Relaxed surfaces of Ba4Nb25O40 (P2/m)

Miller indices refer to the conventional cell with roughly a = 6.6 Å, b = 4.1 Å, c = 33.0 Å, beta = 90.0°. A slab's termination, or an adsorbate's site, needn't be the most stable one. Unless it was free, the lattice is the bulk crystal's, which may come from another functional.

A (001) slab (Ba4Nb25O40), relaxed in PBEsol:
69
Lattice="4.0878 0 0 0 6.5718 0 0 0 47.3266" pbc="T T F"
O 2.044 5.483 8.017
O 0 0.786 8.585
Nb 2.044 0.784 8.661
O 2.044 2.689 9.221
Nb 2.044 4.632 9.685
O 0 4.649 9.816
Nb 0 0.036 10.495
Nb 2.044 1.948 11.187
O 0 1.974 11.305
O 2.044 3.966 11.816
Nb 2.044 5.908 12.414
O 0 5.834 12.454
O 2.044 1.306 13.153
Ba 0 3.298 13.768
O 2.044 5.24 14.44
O 0 0.738 15.131
Nb 2.044 0.65 15.167
O 2.044 2.628 15.764
O 0 4.619 16.343
Nb 2.044 4.663 16.421
Nb 0 0 17.084
Nb 2.044 1.91 17.734
O 0 1.953 17.825
O 2.044 3.942 18.4
O 0 5.831 19.037
Nb 2.044 5.922 18.99
O 2.044 1.322 19.72
Ba 0 3.288 20.369
O 2.044 5.252 21.026
O 0 0.742 21.709
Nb 2.044 0.652 21.752
O 2.044 2.634 22.343
O 0 4.619 22.921
Nb 2.044 4.666 23.011
Nb 0 0 23.663
Nb 2.044 1.906 24.316
O 0 1.952 24.405
O 2.044 3.938 24.984
O 0 5.83 25.617
Nb 2.044 5.92 25.575
O 2.044 1.32 26.3
Ba 0 3.284 26.958
O 2.044 5.25 27.606
Nb 2.044 0.65 28.336
O 0 0.741 28.29
O 2.044 2.629 28.927
O 0 4.619 29.501
Nb 2.044 4.662 29.593
Nb 0 0 30.243
Nb 2.044 1.909 30.906
O 0 1.952 30.984
O 2.044 3.944 31.562
O 0 5.834 32.196
Nb 2.044 5.922 32.16
O 2.044 1.332 32.887
Ba 0 3.273 33.559
O 2.044 5.266 34.173
O 0 0.738 34.872
Nb 2.044 0.664 34.913
O 2.044 2.605 35.511
O 0 4.598 36.022
Nb 2.044 4.624 36.139
Nb 0 6.535 36.832
O 0 1.923 37.511
Nb 2.044 1.94 37.642
O 2.044 3.882 38.105
O 0 5.786 38.742
Nb 2.044 5.787 38.665
O 2.044 1.088 39.309
